Relaxed structures from a DFT study of the gas-phase abstraction IrCl(CO)3 + H → Ir(CO)3 + HCl

They can include metastable forms and fragments. Learned potentials proposed many of the starting structures.

A free molecule (3 C, 1 Ir and 3 O atoms, doublet), relaxed in ωB97X-D3(BJ):
7
pbc="F F F"
Ir -0.154 -0.34 0.33
C 0.422 0.933 -0.903
O 0.775 1.715 -1.66
C 1.399 -0.34 1.492
O 2.336 -0.301 2.141
C -1.885 -0.736 -0.45
O -2.892 -0.931 -0.949

The reactants' complex (3 C, 1 Cl, 1 H, 1 Ir and 3 O atoms, doublet), relaxed in ωB97X-D3(BJ):
9
pbc="F F F"
Ir -0.119 -0.084 0.174
C 1.361 0.022 1.436
O 2.187 0.15 2.204
C 1.017 -0.267 -1.324
O 1.703 -0.351 -2.23
C -1.739 -0.388 -0.864
O -2.713 -0.5 -1.436
Cl -1.512 -0.089 2.057
H -0.186 1.505 -0.018
